Relaxed structures from a DFT study of these cases:
- Hf on Zn's site near the interface of amorphous Al2O3 on amorphous InGaZn4O7
- Hf on Zn's site with added H near the interface of amorphous Al2O3 on amorphous InGaZn4O7

They can include metastable forms and reference structures, such as a clean host or a free molecule. Learned potentials proposed many of the starting structures, and made any amorphous part.

A periodic cell (Al52Ga11HHfIn11O155Zn43, charge +1), relaxed in r2SCAN:
274
Lattice="11 0 0 0 11 0 0 0 25.5228" pbc="T T T"
O 2.186 0.327 0.006
Al 3.627 1.362 0.029
Zn 3.57 4.394 0.038
Zn 0.555 1.33 0.186
O 5.523 3.903 0.164
O 8.564 7.758 0.186
Al 10.687 4.582 0.348
Zn 2.274 6.957 0.35
Zn 10.525 7.903 0.402
Zn 5.095 8.652 0.384
Ga 6.653 0.512 0.51
In 7.561 5.829 0.646
O 7.015 9.742 0.592
O 3.213 8.843 0.789
Zn 8.611 2.337 1.403
O 2.995 5.6 1.44
O 6.023 7.211 1.44
O 3.945 1.909 1.685
O 10.414 1.58 1.823
O 6.872 1.387 2.114
O 7.755 4.016 2.051
O 10.845 4.486 2.143
O 0.873 7.614 2.078
In 7.745 8.466 2.133
In 5.699 3.219 2.256
Zn 4.462 6.531 2.371
Zn 1.354 5.712 2.565
O 8.722 6.63 2.602
Zn 2.356 8.907 2.608
Zn 10.649 10.918 2.765
Ga 3.03 0.981 3.003
O 9.524 9.368 3.014
O 1.638 10.704 3.006
Zn 0.321 2.795 3.164
O 4.873 4.9 3.322
Zn 10.474 7.668 3.472
In 8.931 4.825 3.634
O 3.788 7.916 3.61
O 6.952 9.597 3.679
Zn 6.283 0.643 3.832
O 2.147 2.438 3.808
O 4.37 10.996 3.78
O 5.478 2.536 4.352
O 1.933 5.48 4.444
Zn 5.258 8.954 4.416
In 3.428 3.859 4.644
O 10.19 3.405 4.71
Ga 8.631 10.038 4.654
O 10.257 0.198 4.794
Zn 5.749 5.76 4.834
O 0.958 8.419 4.809
Zn 1.046 10.383 5.027
O 9.942 6.384 5.072
Zn 2.63 7.298 5.07
O 7.571 5.018 5.285
O 7.641 0.489 5.35
O 6.369 7.397 5.574
Zn 4.2 0.498 5.651
In 0.37 4.844 5.75
Zn 9.4 1.597 5.942
Ga 8.143 6.871 5.895
O 8.886 8.727 5.97
O 4.628 4.693 6.083
O 2.36 0.204 6.175
In 6.416 3.216 6.167
O 4.995 9.748 6.165
In 10.809 7.988 6.525
O 1.814 3.588 6.65
Zn 6.536 10.875 6.847
O 3.258 7.683 6.851
O 5.279 1.481 6.96
Zn 1.487 1.663 6.979
O 8.173 2.5 7.183
Zn 5.316 8.156 7.231
O 0.546 6.187 7.435
Zn 2.763 9.57 7.397
O 10.684 1.503 7.591
O 0.772 9.383 7.638
O 8.685 6.834 7.746
Zn 4.637 5.135 7.968
O 6.187 4.011 8.177
Zn 2.308 6.798 8.252
O 6.664 9.709 8.36
Zn 4.171 1.14 8.518
Ga 1.952 3.816 8.514
O 5.66 6.747 8.538
Zn 9.678 2.9 8.571
Zn 7.285 5.569 8.646
Zn 0.062 10.873 8.611
In 8.348 8.672 8.788
O 2.511 2.095 8.871
Zn 6.947 2.375 8.857
Zn 10.248 5.734 8.914
O 3.812 10.256 8.884
O 3.087 5.108 9.124
O 0.35 4.021 9.386
O 8.73 4.579 9.436
O 9.496 10.18 9.652
O 5.621 1.308 9.851
O 2.373 7.698 9.898
O 8.576 2.091 10.072
Zn 5.715 10.221 10.079
O 1.182 10.956 10.24
O 10.456 7.009 10.421
Zn 5.56 7.294 10.382
O 7.585 7.663 10.431
In 2.867 9.603 10.671
Ga 8.55 0.407 10.796
In 2.126 1.679 10.978
Ga 1.154 7.225 11.139
Ga 8.327 3.701 11.163
Zn 3.483 5.036 11.207
O 4.783 8.848 11.244
O 6.485 3.617 11.325
Ga 5.301 2.238 11.402
Zn 0.422 4.364 11.366
H 7.403 5.654 11.434
Zn 10.819 10.027 11.357
O 7.099 10.57 11.422
O 3.657 3.116 11.501
Hf 8.845 6.88 11.725
O 3.513 0.315 11.821
O 9.645 4.893 11.916
O 4.899 6.147 11.883
O 1.154 8.82 12.044
O 0.686 2.63 12.137
O 1.723 5.709 12.07
O 9.754 0.378 12.177
Zn 6.384 5.172 12.661
O 9.335 8.61 12.679
O 8.46 2.64 12.903
Zn 4.752 7.823 12.98
Zn 7.691 9.67 12.998
Ga 10.175 1.941 13.122
O 5.579 1.58 13.212
Al 4.071 0.489 13.468
O 8.163 6.311 13.69
Zn 0.013 8.603 13.7
Zn 9.691 5.203 13.928
O 3.011 7.508 13.855
Al 2.011 6.041 14.033
Ga 7.097 2.405 14.115
Zn 4.303 3.203 14.079
O 6.372 8.322 14.089
Zn 1.55 2.682 14.155
O 2.747 4.401 14.229
O 0.221 6.683 14.199
O 3.139 1.618 14.331
O 6.21 4.096 14.296
O 0.216 1.186 14.372
O 10.583 3.669 14.43
O 4.231 9.942 14.353
O 7.227 10.64 14.626
O 1.256 9.598 14.844
Al 7.611 7.36 15.021
Al 2.869 8.872 14.953
Al 5.802 9.759 15.267
Al 0.397 10.988 15.559
O 7.805 1.894 15.764
O 9.108 7.823 15.883
Al 8.156 0.189 15.988
Al 5.914 4.784 16.035
O 4.354 5.692 16.005
O 1.794 5.981 15.957
Al 0.167 6.732 16.041
O 9.738 10.42 15.963
O 4.624 3.235 16.13
Al 2.971 4.434 16.143
Al 10.795 3.764 16.154
O 6.842 6.378 16.234
O 1.52 3.24 16.276
O 5.335 0.146 16.56
O 10.104 5.408 16.567
O 3.212 8.377 16.596
O 6.42 8.893 16.695
O 7.406 4.155 16.971
Al 9.773 8.982 17.003
O 0.926 0.526 17.065
Al 4.855 1.78 17.103
O 0.366 8.193 17.085
O 9.862 2.849 17.26
Al 3.546 6.485 17.424
Al 1.638 1.984 17.547
Al 7.966 2.534 17.533
Al 8.55 5.375 17.537
O 7.756 0.026 17.732
Al 6.44 7.458 17.809
Al 1.955 8.643 17.845
O 3.309 1.536 17.946
O 3.081 4.724 17.927
Al 6.104 10.249 17.985
O 6.175 2.336 18.203
O 5.053 6.539 18.442
O 7.803 6.608 18.577
O 2.451 7.188 18.639
O 9.496 9.442 18.69
O 2.249 10.036 18.842
O 1.104 2.934 18.935
O 8.78 1.913 19.119
Al 10.203 3.072 19.116
O 9.187 4.582 19.088
O 5.983 8.818 19.073
O 5.114 0.135 19.333
Al 8.954 0.151 19.257
Al 3.356 0.345 19.259
Al 2.519 4.183 19.486
Al 5.757 3.095 19.723
O 3.956 3.108 20.107
O 6.474 4.688 20.062
O 1.147 5.297 20.07
Al 5.209 5.925 20.093
O 0.748 8.414 20.146
Al 10.021 8.506 20.078
Al 8.203 5.625 20.156
O 10.692 0.263 20.268
Al 2.038 6.96 20.342
Al 1.201 10.149 20.423
O 9.358 6.993 20.481
O 3.582 5.582 20.645
Al 5.048 8.645 20.574
O 7.767 10.798 20.567
O 2.465 0.428 20.795
Al 6.12 0.345 20.873
O 10.533 3.038 20.954
O 3.319 8.342 20.986
O 5.92 2.07 21.155
O 5.867 7.161 21.195
Al 0.577 4.37 21.425
Al 10.752 1.436 21.676
O 9.541 9.192 21.661
O 5.309 9.984 21.67
Al 4.271 2.633 21.849
O 2.191 3.768 22.05
O 8.379 5.551 22.034
O 1.837 6.646 22.148
Al 9.037 7.297 22.203
Al 8.414 10.482 22.239
O 0.97 10.067 22.365
O 9.242 1.129 22.529
Al 3.293 5.341 22.513
Al 2.362 0.323 22.585
O 3.974 1.151 22.781
O 4.722 4.09 22.814
Al 2.978 8.079 22.756
O 1.073 1.616 22.945
O 6.845 0.323 23.005
O 10.798 4.815 22.973
O 7.641 7.947 23.013
Al 5.98 7.228 23.086
O 4.216 6.838 23.171
Al 8.966 4.578 23.342
O 10.439 7.497 23.299
O 7.559 3.383 23.399
Al 10.626 9.318 23.374
Al 5.078 10.57 23.393
Al 7.906 1.664 23.55
O 3.268 9.853 23.502
Al 0.825 6.357 23.663
Al 1.646 3.27 23.772
O 8.974 9.952 23.909
Al 6.047 4.224 23.994
O 2.287 5.101 24.097
O 5.767 8.874 24.107
O 6.54 5.888 24.211
O 1.94 7.875 24.234
Al 7.706 8.897 24.563
O 3.03 2.745 24.743
Al 2.129 9.578 25.019
O 5.055 0.417 25.095
O 0.403 3.163 25.114
O 9.078 4.736 25.129
O 0.304 9.556 25.094
O 8.027 1.484 25.277
O 0.353 6.146 25.436

A periodic cell (Al52Ga11HHfIn11O155Zn43, charge +1), relaxed in r2SCAN:
274
Lattice="11 0 0 0 11 0 0 0 25.5228" pbc="T T T"
O 2.179 0.32 0.02
Al 3.619 1.356 0.04
Zn 3.559 4.385 0.037
Zn 0.55 1.323 0.195
O 5.507 3.88 0.161
O 8.562 7.762 0.181
Al 10.681 4.575 0.344
Zn 2.268 6.955 0.352
Zn 10.521 7.901 0.403
Zn 5.093 8.65 0.389
Ga 6.649 0.512 0.506
In 7.564 5.833 0.649
O 7.011 9.742 0.586
O 3.209 8.84 0.787
Zn 8.613 2.332 1.396
O 2.993 5.597 1.438
O 6.024 7.213 1.441
O 3.947 1.901 1.693
O 10.416 1.581 1.831
O 7.758 4.014 2.045
O 6.873 1.391 2.107
O 10.845 4.483 2.14
O 0.878 7.616 2.072
In 7.751 8.474 2.129
In 5.698 3.219 2.254
Zn 4.458 6.536 2.365
Zn 1.352 5.713 2.565
O 8.724 6.634 2.586
Zn 2.354 8.916 2.608
Zn 10.682 10.922 2.784
Ga 3.044 0.983 3.027
O 9.534 9.381 3.001
O 1.658 10.708 3.031
Zn 0.333 2.793 3.167
O 4.873 4.902 3.312
Zn 10.485 7.686 3.474
In 8.955 4.829 3.613
O 3.798 7.931 3.603
O 6.962 9.613 3.667
O 4.393 0.007 3.801
Zn 6.309 0.652 3.832
O 2.159 2.451 3.813
O 5.48 2.539 4.361
O 1.94 5.492 4.442
Zn 5.252 8.999 4.401
In 3.433 3.876 4.646
Ga 8.648 10.048 4.639
O 10.207 3.411 4.711
O 10.283 0.205 4.798
Zn 5.753 5.785 4.806
O 0.956 8.435 4.802
O 9.96 6.384 5.046
Zn 2.621 7.32 5.052
Zn 1.067 10.394 5.095
O 7.578 5.035 5.245
O 7.665 0.495 5.344
O 6.382 7.414 5.542
Zn 4.265 0.56 5.67
In 0.376 4.863 5.757
Zn 9.435 1.618 5.915
Ga 8.157 6.878 5.862
O 8.901 8.73 5.936
In 6.448 3.271 6.144
O 4.648 4.708 6.076
O 2.418 0.271 6.178
O 5.042 9.786 6.174
In 10.815 8.002 6.53
O 1.822 3.624 6.674
O 3.254 7.748 6.819
Zn 6.592 10.877 6.861
O 5.357 1.518 7.001
Zn 1.515 1.695 7.012
O 8.205 2.53 7.131
Zn 5.307 8.159 7.176
O 0.568 6.216 7.441
Zn 2.813 9.635 7.397
O 0.797 9.473 7.545
O 10.705 1.528 7.601
O 8.736 6.84 7.692
Zn 4.679 5.155 7.961
O 6.255 4.08 8.176
Zn 2.348 6.829 8.223
O 6.723 9.75 8.408
Zn 4.212 1.235 8.546
Zn 9.707 2.93 8.538
Ga 1.97 3.876 8.533
O 5.615 6.806 8.5
Zn 0.065 10.881 8.621
Zn 7.329 5.639 8.718
Zn 6.988 2.381 8.758
In 8.353 8.621 8.801
O 2.543 2.158 8.894
Zn 10.261 5.784 8.946
O 3.864 10.341 8.893
O 3.128 5.16 9.122
O 0.392 4.084 9.432
O 8.8 4.536 9.391
O 9.514 10.132 9.659
O 5.659 1.472 9.886
O 2.381 7.752 9.857
O 8.569 2.093 10.03
Zn 5.709 10.318 10.075
O 1.198 0.014 10.23
O 7.648 7.188 10.212
Zn 5.55 7.35 10.341
O 10.445 7.108 10.418
In 2.888 9.654 10.659
Ga 8.594 0.415 10.764
In 2.155 1.743 10.991
Ga 8.395 3.686 11.109
Ga 1.157 7.29 11.102
Zn 3.483 5.128 11.2
O 4.802 8.883 11.236
Ga 5.398 2.48 11.387
O 6.585 3.927 11.382
Zn 0.362 4.45 11.394
Zn 10.875 10.069 11.397
O 7.121 10.625 11.375
O 3.705 3.217 11.516
O 3.512 0.353 11.807
Hf 8.834 7.09 11.817
O 9.523 5.037 11.902
O 4.964 6.189 11.873
O 1.268 8.872 12.032
O 9.814 0.471 12.118
O 1.712 5.764 12.052
O 0.714 2.716 12.154
H 7.199 8.086 12.277
O 9.567 8.732 12.632
O 8.474 2.674 12.849
Zn 6.353 5.293 12.832
Zn 7.612 9.568 12.902
Zn 4.733 7.855 12.979
O 5.629 1.657 13.139
Ga 10.2 1.988 13.128
Al 4.131 0.518 13.428
O 8.014 6.282 13.647
Zn 0.173 8.607 13.703
Zn 9.626 5.207 13.916
O 2.969 7.514 13.857
Al 1.98 6.044 14.026
Ga 7.124 2.444 14.078
Zn 4.311 3.233 14.092
Zn 1.585 2.663 14.165
O 2.738 4.412 14.227
O 0.165 6.66 14.172
O 3.197 1.635 14.315
O 4.226 9.976 14.34
O 0.242 1.183 14.36
O 10.508 3.652 14.408
O 6.209 4.093 14.358
O 6.058 8.098 14.409
O 7.189 10.443 14.585
O 1.292 9.621 14.892
Al 2.897 8.883 14.954
Al 7.507 7.314 15.095
Al 5.745 9.653 15.336
Al 0.371 10.989 15.565
O 7.788 1.813 15.679
O 9.08 7.772 15.843
Al 8.115 0.106 15.909
O 1.743 5.967 15.931
O 9.716 10.375 15.92
O 4.363 5.675 16.035
Al 0.102 6.694 16.024
Al 10.736 3.718 16.138
Al 2.928 4.452 16.146
Al 5.891 4.706 16.113
O 4.604 3.212 16.157
O 1.485 3.231 16.258
O 6.929 6.26 16.358
O 10.033 5.36 16.53
O 5.33 0.08 16.584
O 3.236 8.369 16.598
O 6.543 8.885 16.783
O 7.382 4.028 17.001
Al 9.741 8.943 16.972
O 0.868 0.526 17.081
Al 4.826 1.732 17.098
O 0.337 8.157 17.065
O 9.842 2.765 17.245
Al 1.608 1.977 17.543
Al 7.95 2.392 17.532
Al 8.452 5.345 17.51
Al 3.576 6.481 17.455
O 7.773 0.109 17.697
Al 1.936 8.62 17.821
O 3.277 1.5 17.931
O 3.059 4.728 17.928
Al 6.468 7.467 17.907
Al 6.14 10.256 18.029
O 6.139 2.261 18.209
O 5.063 6.538 18.48
O 7.81 6.59 18.641
O 2.449 7.182 18.636
O 9.455 9.413 18.666
O 2.225 10.014 18.822
O 1.089 2.936 18.926
Al 10.181 3.061 19.105
O 9.186 4.566 19.059
O 5.993 8.821 19.121
Al 3.338 0.314 19.249
O 8.768 1.905 19.159
Al 8.97 0.144 19.262
O 5.096 0.114 19.35
Al 2.505 4.173 19.486
Al 5.747 3.066 19.713
O 3.942 3.096 20.097
O 6.47 4.654 20.06
O 1.142 5.291 20.07
Al 5.213 5.895 20.125
O 0.731 8.4 20.128
Al 10.003 8.474 20.057
Al 8.232 5.588 20.163
O 10.678 0.244 20.256
Al 2.024 6.952 20.34
Al 1.185 10.127 20.411
O 9.406 6.944 20.499
O 7.748 10.784 20.548
Al 5.031 8.628 20.599
O 3.575 5.571 20.652
O 2.447 0.405 20.782
Al 6.104 0.333 20.894
O 10.529 3.032 20.948
O 3.299 8.334 20.99
O 5.903 2.059 21.157
O 5.852 7.144 21.217
Al 0.566 4.366 21.424
O 9.516 9.169 21.636
Al 10.742 1.428 21.665
O 5.292 9.969 21.685
Al 4.256 2.627 21.844
O 2.181 3.757 22.049
O 8.359 5.537 22.038
O 1.824 6.638 22.149
Al 9.031 7.285 22.203
Al 8.404 10.469 22.22
O 0.953 10.052 22.352
O 9.23 1.116 22.51
Al 3.281 5.332 22.517
Al 2.348 0.309 22.574
O 3.957 1.141 22.771
O 4.712 4.082 22.814
Al 2.962 8.069 22.761
O 1.062 1.602 22.936
O 6.834 0.315 22.99
O 10.785 4.81 22.971
O 7.633 7.929 23.019
Al 5.969 7.217 23.101
O 4.201 6.831 23.181
Al 8.956 4.567 23.344
O 10.429 7.493 23.303
O 7.551 3.371 23.401
Al 10.618 9.31 23.373
Al 5.062 10.562 23.399
Al 7.901 1.652 23.541
O 3.25 9.848 23.504
Al 0.813 6.35 23.665
Al 1.636 3.255 23.769
O 8.965 9.946 23.891
Al 6.038 4.21 23.997
O 2.273 5.089 24.097
O 5.758 8.868 24.11
O 6.527 5.875 24.222
O 1.925 7.87 24.237
Al 7.7 8.894 24.558
O 3.016 2.733 24.747
Al 2.119 9.575 25.023
O 5.048 0.416 25.092
O 0.389 3.152 25.108
O 9.072 4.731 25.129
O 0.294 9.558 25.09
O 8.029 1.471 25.269
O 0.345 6.14 25.437

A periodic cell (Al52Ga11HHfIn11O155Zn43, charge +2, net moment 1 μB), relaxed in r2SCAN:
274
Lattice="11 0 0 0 11 0 0 0 25.5228" pbc="T T T"
O 2.172 0.316 0.015
Al 3.612 1.348 0.042
Zn 3.563 4.389 0.033
O 5.502 3.877 0.148
Zn 0.541 1.316 0.195
O 8.557 7.767 0.198
Al 10.671 4.576 0.334
Zn 2.283 6.939 0.317
Zn 10.52 7.9 0.395
Zn 5.093 8.655 0.389
Ga 6.639 0.507 0.504
In 7.553 5.838 0.638
O 6.999 9.737 0.607
O 3.206 8.832 0.779
Zn 8.613 2.318 1.396
O 2.991 5.604 1.435
O 6.023 7.217 1.453
O 3.961 1.862 1.704
O 10.412 1.558 1.838
O 7.745 4.007 2.024
O 6.872 1.377 2.113
O 10.836 4.47 2.133
O 0.864 7.615 2.078
In 5.696 3.2 2.233
In 7.742 8.473 2.158
Zn 4.453 6.54 2.364
Zn 1.341 5.708 2.542
O 8.723 6.626 2.606
Zn 2.351 8.895 2.59
Zn 10.654 10.911 2.807
Ga 3.063 0.962 3.045
O 1.665 10.697 3.022
O 9.519 9.364 3.082
Zn 0.343 2.781 3.157
O 4.861 4.877 3.282
Zn 10.473 7.661 3.463
In 8.954 4.797 3.581
O 3.81 7.938 3.62
O 6.976 9.61 3.727
Zn 6.336 0.651 3.844
O 2.159 2.418 3.833
O 4.404 10.976 3.86
O 5.469 2.519 4.37
O 1.917 5.479 4.432
Zn 5.242 9.036 4.415
In 3.427 3.872 4.638
O 10.199 3.394 4.704
Zn 5.795 5.739 4.729
Ga 8.653 10.034 4.723
O 10.302 0.177 4.845
O 0.974 8.449 4.807
Zn 2.605 7.287 5.024
Zn 1.126 10.414 5.022
O 9.933 6.445 5.093
O 7.594 4.982 5.246
O 7.684 0.519 5.373
O 6.421 7.364 5.496
Zn 4.298 0.534 5.714
In 0.354 4.861 5.754
Zn 9.442 1.646 5.905
Ga 8.172 6.809 5.884
In 6.443 3.257 6.129
O 4.66 4.74 6.051
O 2.436 0.239 6.197
O 8.858 8.776 6.164
O 5.152 9.742 6.295
In 10.856 8.053 6.526
O 1.824 3.616 6.665
O 3.261 7.694 6.809
Zn 6.639 10.918 6.92
O 5.359 1.516 7.04
Zn 1.498 1.697 6.954
Zn 5.24 7.938 7.017
O 8.211 2.561 7.161
Zn 2.877 9.613 7.38
O 0.534 6.229 7.45
O 10.707 1.488 7.609
O 0.915 9.347 7.698
O 8.601 6.732 7.763
Zn 4.609 5.124 7.94
O 6.14 3.982 8.193
Zn 2.275 6.862 8.236
Zn 9.686 2.906 8.545
Ga 1.926 3.876 8.52
O 5.676 6.778 8.511
Zn 4.184 1.297 8.555
Zn 7.255 5.492 8.626
In 8.301 8.655 8.603
Zn 0.135 10.85 8.577
Zn 6.939 2.296 8.734
O 7.105 10.345 8.721
O 2.526 2.179 8.927
Zn 10.206 5.74 8.884
O 3.853 10.378 8.901
O 3.082 5.165 9.122
O 0.32 4.056 9.394
O 8.71 4.546 9.476
O 9.629 9.979 9.649
O 2.48 7.717 9.912
O 5.637 1.439 9.982
O 8.516 2.012 10.031
Zn 5.561 10.392 10.043
O 1.181 0.047 10.255
Zn 5.455 7.354 10.31
O 10.504 6.999 10.432
Ga 8.498 0.233 10.451
O 7.577 7.654 10.49
In 2.843 9.671 10.651
In 2.152 1.764 11.009
Ga 8.345 3.618 11.135
Ga 1.211 7.255 11.108
Zn 3.483 5.142 11.186
O 4.795 8.928 11.202
H 7.244 9.32 11.183
Zn 10.853 10.101 11.343
Ga 5.356 2.503 11.437
O 6.547 3.927 11.393
Zn 0.345 4.426 11.362
O 7.195 10.269 11.441
O 3.672 3.238 11.557
Hf 8.94 7.015 11.729
O 3.495 0.347 11.81
O 9.514 4.957 11.911
O 4.953 6.228 11.872
O 1.183 8.864 11.998
O 9.554 0.339 12.098
O 0.6 2.659 12.091
O 1.708 5.726 12.051
O 9.451 8.64 12.723
Zn 6.332 5.301 12.823
O 8.409 2.623 12.873
Zn 4.738 7.916 12.967
Ga 10.123 1.93 13.065
O 5.606 1.634 13.166
Zn 8.279 10.139 13.158
Al 4.086 0.523 13.44
O 7.997 6.311 13.539
Zn 0.171 8.582 13.687
O 2.964 7.531 13.831
Zn 9.606 5.183 13.905
Al 1.974 6.045 14.017
Ga 7.077 2.447 14.149
Zn 4.262 3.235 14.109
O 0.144 6.647 14.126
O 0.184 1.091 14.242
Zn 1.496 2.662 14.163
O 2.693 4.405 14.218
O 6.255 8.284 14.169
O 3.121 1.644 14.282
O 4.226 9.974 14.338
O 10.482 3.616 14.41
O 6.18 4.108 14.35
O 7.236 10.653 14.623
O 1.278 9.613 14.869
Al 7.537 7.364 14.996
Al 2.889 8.882 14.963
Al 5.81 9.731 15.245
Al 0.355 10.985 15.533
O 7.786 1.909 15.768
O 9.1 7.796 15.79
O 1.705 5.987 15.904
O 9.688 10.405 15.924
Al 8.118 0.21 16.03
O 4.306 5.7 15.995
Al 0.072 6.732 15.988
O 4.584 3.236 16.145
Al 10.724 3.747 16.137
Al 2.894 4.468 16.133
Al 5.86 4.777 16.09
O 1.46 3.242 16.242
O 6.841 6.356 16.232
O 5.345 0.143 16.543
O 10.018 5.391 16.497
O 3.203 8.364 16.602
O 6.498 8.918 16.7
O 0.852 0.573 17.022
O 7.35 4.141 17.005
O 0.318 8.178 17.049
Al 9.72 8.959 16.971
Al 4.827 1.772 17.108
O 9.817 2.837 17.263
Al 3.545 6.496 17.441
Al 1.605 1.996 17.535
Al 8.495 5.371 17.527
Al 7.929 2.526 17.573
O 7.737 0.079 17.757
Al 6.433 7.474 17.817
Al 1.907 8.627 17.835
O 3.27 1.517 17.92
O 3.025 4.743 17.907
Al 6.093 10.263 17.995
O 6.138 2.325 18.213
O 5.058 6.515 18.427
O 7.796 6.626 18.569
O 2.431 7.188 18.635
O 9.455 9.437 18.659
O 2.194 10.044 18.803
O 1.078 2.947 18.917
Al 10.181 3.082 19.121
O 9.172 4.594 19.069
O 5.928 8.816 19.053
Al 3.322 0.331 19.243
O 8.754 1.931 19.152
O 5.083 0.136 19.326
Al 8.942 0.164 19.276
Al 2.495 4.192 19.478
Al 5.729 3.1 19.729
O 3.926 3.116 20.086
O 6.463 4.69 20.056
O 1.127 5.295 20.07
Al 5.198 5.926 20.098
O 0.716 8.412 20.114
Al 9.986 8.505 20.058
Al 8.193 5.624 20.156
O 10.661 0.261 20.253
Al 2.011 6.96 20.34
Al 1.17 10.143 20.41
O 9.342 6.99 20.475
O 3.565 5.588 20.633
Al 5.015 8.65 20.573
O 7.734 10.792 20.558
O 2.438 0.416 20.777
Al 6.091 0.353 20.884
O 10.525 3.039 20.951
O 3.284 8.348 20.974
O 5.88 2.076 21.155
O 5.848 7.171 21.188
Al 0.57 4.366 21.43
O 9.513 9.19 21.644
Al 10.73 1.433 21.673
O 5.278 9.985 21.666
Al 4.221 2.643 21.843
O 2.188 3.756 22.049
O 8.363 5.548 22.027
O 1.818 6.642 22.142
Al 9.019 7.297 22.198
Al 8.386 10.477 22.232
O 0.943 10.062 22.345
O 9.218 1.124 22.515
Al 3.28 5.345 22.512
Al 2.34 0.316 22.573
Al 2.954 8.083 22.748
O 3.943 1.153 22.77
O 4.703 4.095 22.804
O 1.056 1.61 22.936
O 6.819 0.327 22.988
O 10.786 4.814 22.97
O 7.626 7.939 23.019
Al 5.962 7.232 23.089
O 4.197 6.846 23.16
Al 8.951 4.575 23.334
O 10.421 7.498 23.293
O 7.545 3.382 23.391
Al 10.605 9.319 23.37
Al 5.055 10.57 23.392
Al 7.886 1.663 23.542
O 3.244 9.852 23.495
Al 0.803 6.356 23.657
Al 1.633 3.257 23.777
O 8.951 9.952 23.901
Al 6.031 4.219 23.985
O 2.275 5.096 24.094
O 5.754 8.879 24.107
O 6.512 5.887 24.213
O 1.918 7.875 24.225
Al 7.694 8.894 24.569
O 3.007 2.734 24.764
Al 2.112 9.575 25.017
O 5.041 0.413 25.088
O 0.379 3.149 25.108
O 9.065 4.745 25.117
O 0.287 9.558 25.085
O 8.011 1.476 25.269
O 0.345 6.141 25.433
